Relaxed structures from a DFT study of NiAl (Pm-3m); in compression along [100]

They can include metastable forms, forms that only their symmetry keeps from distorting, and reference structures, such as a clean host or a free molecule. Many lattices were held, and may come from another functional.

The crystal (NiAl), relaxed in r2SCAN with its compressive strain held at 0.8% and its other strains free:
{"group": "P4/mmm", "cell": {"a": 2.869, "c": 2.838}, "sites": [["Al", "1d", 0.5, 0.5, 0.5], ["Ni", "1a", 0, 0, 0]]}

The crystal (NiAl), relaxed in r2SCAN with its compressive strain held at 2% and its other strains free:
{"group": "P4/mmm", "cell": {"a": 2.883, "c": 2.803}, "sites": [["Al", "1d", 0.5, 0.5, 0.5], ["Ni", "1a", 0, 0, 0]]}

The crystal (NiAl), relaxed in r2SCAN with its compressive strain held at 4% and its other strains free:
{"group": "P4/mmm", "cell": {"a": 2.905, "c": 2.746}, "sites": [["Al", "1d", 0.5, 0.5, 0.5], ["Ni", "1a", 0, 0, 0]]}

The crystal (NiAl), relaxed in r2SCAN with its compressive strain held at 6% and its other strains free:
{"group": "P4/mmm", "cell": {"a": 2.928, "c": 2.689}, "sites": [["Al", "1d", 0.5, 0.5, 0.5], ["Ni", "1a", 0, 0, 0]]}

The crystal (NiAl), relaxed in r2SCAN with its compressive strain held at 8% and its other strains free:
{"group": "P4/mmm", "cell": {"a": 2.952, "c": 2.632}, "sites": [["Al", "1d", 0.5, 0.5, 0.5], ["Ni", "1a", 0, 0, 0]]}

The crystal (NiAl), relaxed in r2SCAN with its compressive strain held at 10% and its other strains free:
{"group": "P4/mmm", "cell": {"a": 2.976, "c": 2.574}, "sites": [["Al", "1d", 0.5, 0.5, 0.5], ["Ni", "1a", 0, 0, 0]]}

The crystal (NiAl), relaxed in r2SCAN with its compressive strain held at 12% and its other strains free:
{"group": "P4/mmm", "cell": {"a": 2.996, "c": 2.517}, "sites": [["Al", "1d", 0.5, 0.5, 0.5], ["Ni", "1a", 0, 0, 0]]}

The crystal (NiAl), relaxed in r2SCAN with its compressive strain held at 14% and its other strains free:
{"group": "P4/mmm", "cell": {"a": 3.015, "c": 2.46}, "sites": [["Al", "1d", 0.5, 0.5, 0.5], ["Ni", "1a", 0, 0, 0]]}

The crystal (NiAl), relaxed in r2SCAN with its compressive strain held at 16% and its other strains free:
{"group": "P4/mmm", "cell": {"a": 3.033, "c": 2.403}, "sites": [["Al", "1d", 0.5, 0.5, 0.5], ["Ni", "1a", 0, 0, 0]]}

The crystal (NiAl), relaxed in r2SCAN with its compressive strain held at 18% and its other strains free:
{"group": "P4/mmm", "cell": {"a": 3.053, "c": 2.346}, "sites": [["Al", "1d", 0.5, 0.5, 0.5], ["Ni", "1a", 0, 0, 0]]}

The crystal (NiAl), relaxed in r2SCAN with its compressive strain held at 20% and its other strains free:
{"group": "P4/mmm", "cell": {"a": 3.07, "c": 2.288}, "sites": [["Al", "1d", 0.5, 0.5, 0.5], ["Ni", "1a", 0, 0, 0]]}

The crystal (NiAl), relaxed in r2SCAN with its compressive strain held at 22% and its other strains free:
{"group": "P4/mmm", "cell": {"a": 3.091, "c": 2.231}, "sites": [["Al", "1d", 0.5, 0.5, 0.5], ["Ni", "1a", 0, 0, 0]]}

The crystal (NiAl), relaxed in r2SCAN with its compressive strain held at 24% and its other strains free:
{"group": "P4/mmm", "cell": {"a": 3.117, "c": 2.174}, "sites": [["Al", "1d", 0.5, 0.5, 0.5], ["Ni", "1a", 0, 0, 0]]}

The crystal (NiAl), relaxed in r2SCAN with its compressive strain held at 26% and its other strains free:
{"group": "P4/mmm", "cell": {"a": 3.142, "c": 2.117}, "sites": [["Al", "1d", 0.5, 0.5, 0.5], ["Ni", "1a", 0, 0, 0]]}

The crystal (NiAl), relaxed in r2SCAN with its compressive strain held at 28% and its other strains free:
{"group": "P4/mmm", "cell": {"a": 3.174, "c": 2.06}, "sites": [["Al", "1d", 0.5, 0.5, 0.5], ["Ni", "1a", 0, 0, 0]]}

The crystal (NiAl), relaxed in r2SCAN with its compressive strain held at 30% and its other strains free:
{"group": "P4/mmm", "cell": {"a": 3.225, "c": 2.002}, "sites": [["Al", "1d", 0.5, 0.5, 0.5], ["Ni", "1a", 0, 0, 0]]}

The crystal (NiAl), relaxed in PBEsol with its compressive strain held at 0.8% and its other strains free:
{"group": "P4/mmm", "cell": {"a": 2.873, "c": 2.841}, "sites": [["Al", "1d", 0.5, 0.5, 0.5], ["Ni", "1a", 0, 0, 0]]}

The crystal (NiAl), relaxed in PBEsol with its compressive strain held at 2% and its other strains free:
{"group": "P4/mmm", "cell": {"a": 2.887, "c": 2.807}, "sites": [["Al", "1d", 0.5, 0.5, 0.5], ["Ni", "1a", 0, 0, 0]]}

The crystal (NiAl), relaxed in PBEsol with its compressive strain held at 4% and its other strains free:
{"group": "P4/mmm", "cell": {"a": 2.909, "c": 2.75}, "sites": [["Al", "1d", 0.5, 0.5, 0.5], ["Ni", "1a", 0, 0, 0]]}

The crystal (NiAl), relaxed in PBEsol with its compressive strain held at 6% and its other strains free:
{"group": "P4/mmm", "cell": {"a": 2.933, "c": 2.692}, "sites": [["Al", "1d", 0.5, 0.5, 0.5], ["Ni", "1a", 0, 0, 0]]}

The crystal (NiAl), relaxed in PBEsol with its compressive strain held at 8% and its other strains free:
{"group": "P4/mmm", "cell": {"a": 2.955, "c": 2.635}, "sites": [["Al", "1d", 0.5, 0.5, 0.5], ["Ni", "1a", 0, 0, 0]]}

The crystal (NiAl), relaxed in PBEsol with its compressive strain held at 10% and its other strains free:
{"group": "P4/mmm", "cell": {"a": 2.98, "c": 2.578}, "sites": [["Al", "1d", 0.5, 0.5, 0.5], ["Ni", "1a", 0, 0, 0]]}

The crystal (NiAl), relaxed in PBEsol with its compressive strain held at 12% and its other strains free:
{"group": "P4/mmm", "cell": {"a": 3.003, "c": 2.521}, "sites": [["Al", "1d", 0.5, 0.5, 0.5], ["Ni", "1a", 0, 0, 0]]}

The crystal (NiAl), relaxed in PBEsol with its compressive strain held at 14% and its other strains free:
{"group": "P4/mmm", "cell": {"a": 3.022, "c": 2.463}, "sites": [["Al", "1d", 0.5, 0.5, 0.5], ["Ni", "1a", 0, 0, 0]]}

The crystal (NiAl), relaxed in PBEsol with its compressive strain held at 16% and its other strains free:
{"group": "P4/mmm", "cell": {"a": 3.041, "c": 2.406}, "sites": [["Al", "1d", 0.5, 0.5, 0.5], ["Ni", "1a", 0, 0, 0]]}

The crystal (NiAl), relaxed in PBEsol with its compressive strain held at 18% and its other strains free:
{"group": "P4/mmm", "cell": {"a": 3.06, "c": 2.349}, "sites": [["Al", "1d", 0.5, 0.5, 0.5], ["Ni", "1a", 0, 0, 0]]}

The crystal (NiAl), relaxed in PBEsol with its compressive strain held at 20% and its other strains free:
{"group": "P4/mmm", "cell": {"a": 3.079, "c": 2.291}, "sites": [["Al", "1d", 0.5, 0.5, 0.5], ["Ni", "1a", 0, 0, 0]]}

The crystal (NiAl), relaxed in PBEsol with its compressive strain held at 22% and its other strains free:
{"group": "P4/mmm", "cell": {"a": 3.101, "c": 2.234}, "sites": [["Al", "1d", 0.5, 0.5, 0.5], ["Ni", "1a", 0, 0, 0]]}

The crystal (NiAl), relaxed in PBEsol with its compressive strain held at 24% and its other strains free:
{"group": "P4/mmm", "cell": {"a": 3.127, "c": 2.177}, "sites": [["Al", "1d", 0.5, 0.5, 0.5], ["Ni", "1a", 0, 0, 0]]}

The crystal (NiAl), relaxed in PBEsol with its compressive strain held at 26% and its other strains free:
{"group": "P4/mmm", "cell": {"a": 3.149, "c": 2.12}, "sites": [["Al", "1d", 0.5, 0.5, 0.5], ["Ni", "1a", 0, 0, 0]]}

The crystal (NiAl), relaxed in PBEsol with its compressive strain held at 28% and its other strains free:
{"group": "P4/mmm", "cell": {"a": 3.188, "c": 2.062}, "sites": [["Al", "1d", 0.5, 0.5, 0.5], ["Ni", "1a", 0, 0, 0]]}

The crystal (NiAl), relaxed in PBEsol with its compressive strain held at 30% and its other strains free:
{"group": "P4/mmm", "cell": {"a": 3.237, "c": 2.005}, "sites": [["Al", "1d", 0.5, 0.5, 0.5], ["Ni", "1a", 0, 0, 0]]}

The crystal (NiAl), relaxed in RPBE with its compressive strain held at 0.8% and its other strains free:
{"group": "P4/mmm", "cell": {"a": 2.925, "c": 2.892}, "sites": [["Al", "1d", 0.5, 0.5, 0.5], ["Ni", "1a", 0, 0, 0]]}

The crystal (NiAl), relaxed in RPBE with its compressive strain held at 2% and its other strains free:
{"group": "P4/mmm", "cell": {"a": 2.939, "c": 2.857}, "sites": [["Al", "1d", 0.5, 0.5, 0.5], ["Ni", "1a", 0, 0, 0]]}

The crystal (NiAl), relaxed in RPBE with its compressive strain held at 4% and its other strains free:
{"group": "P4/mmm", "cell": {"a": 2.962, "c": 2.799}, "sites": [["Al", "1d", 0.5, 0.5, 0.5], ["Ni", "1a", 0, 0, 0]]}

The crystal (NiAl), relaxed in RPBE with its compressive strain held at 6% and its other strains free:
{"group": "P4/mmm", "cell": {"a": 2.986, "c": 2.741}, "sites": [["Al", "1d", 0.5, 0.5, 0.5], ["Ni", "1a", 0, 0, 0]]}

The crystal (NiAl), relaxed in RPBE with its compressive strain held at 8% and its other strains free:
{"group": "P4/mmm", "cell": {"a": 3.01, "c": 2.683}, "sites": [["Al", "1d", 0.5, 0.5, 0.5], ["Ni", "1a", 0, 0, 0]]}

The crystal (NiAl), relaxed in RPBE with its compressive strain held at 10% and its other strains free:
{"group": "P4/mmm", "cell": {"a": 3.035, "c": 2.624}, "sites": [["Al", "1d", 0.5, 0.5, 0.5], ["Ni", "1a", 0, 0, 0]]}

The crystal (NiAl), relaxed in RPBE with its compressive strain held at 12% and its other strains free:
{"group": "P4/mmm", "cell": {"a": 3.057, "c": 2.566}, "sites": [["Al", "1d", 0.5, 0.5, 0.5], ["Ni", "1a", 0, 0, 0]]}

The crystal (NiAl), relaxed in RPBE with its compressive strain held at 14% and its other strains free:
{"group": "P4/mmm", "cell": {"a": 3.078, "c": 2.508}, "sites": [["Al", "1d", 0.5, 0.5, 0.5], ["Ni", "1a", 0, 0, 0]]}

The crystal (NiAl), relaxed in RPBE with its compressive strain held at 16% and its other strains free:
{"group": "P4/mmm", "cell": {"a": 3.097, "c": 2.449}, "sites": [["Al", "1d", 0.5, 0.5, 0.5], ["Ni", "1a", 0, 0, 0]]}

The crystal (NiAl), relaxed in RPBE with its compressive strain held at 18% and its other strains free:
{"group": "P4/mmm", "cell": {"a": 3.116, "c": 2.391}, "sites": [["Al", "1d", 0.5, 0.5, 0.5], ["Ni", "1a", 0, 0, 0]]}

The crystal (NiAl), relaxed in RPBE with its compressive strain held at 20% and its other strains free:
{"group": "P4/mmm", "cell": {"a": 3.135, "c": 2.333}, "sites": [["Al", "1d", 0.5, 0.5, 0.5], ["Ni", "1a", 0, 0, 0]]}

The crystal (NiAl), relaxed in RPBE with its compressive strain held at 22% and its other strains free:
{"group": "P4/mmm", "cell": {"a": 3.159, "c": 2.274}, "sites": [["Al", "1d", 0.5, 0.5, 0.5], ["Ni", "1a", 0, 0, 0]]}

The crystal (NiAl), relaxed in RPBE with its compressive strain held at 24% and its other strains free:
{"group": "P4/mmm", "cell": {"a": 3.185, "c": 2.216}, "sites": [["Al", "1d", 0.5, 0.5, 0.5], ["Ni", "1a", 0, 0, 0]]}

The crystal (NiAl), relaxed in RPBE with its compressive strain held at 26% and its other strains free:
{"group": "P4/mmm", "cell": {"a": 3.208, "c": 2.158}, "sites": [["Al", "1d", 0.5, 0.5, 0.5], ["Ni", "1a", 0, 0, 0]]}

The crystal (NiAl), relaxed in RPBE with its compressive strain held at 28% and its other strains free:
{"group": "P4/mmm", "cell": {"a": 3.249, "c": 2.099}, "sites": [["Al", "1d", 0.5, 0.5, 0.5], ["Ni", "1a", 0, 0, 0]]}

The crystal (NiAl), relaxed in RPBE with its compressive strain held at 30% and its other strains free:
{"group": "P4/mmm", "cell": {"a": 3.302, "c": 2.041}, "sites": [["Al", "1d", 0.5, 0.5, 0.5], ["Ni", "1a", 0, 0, 0]]}
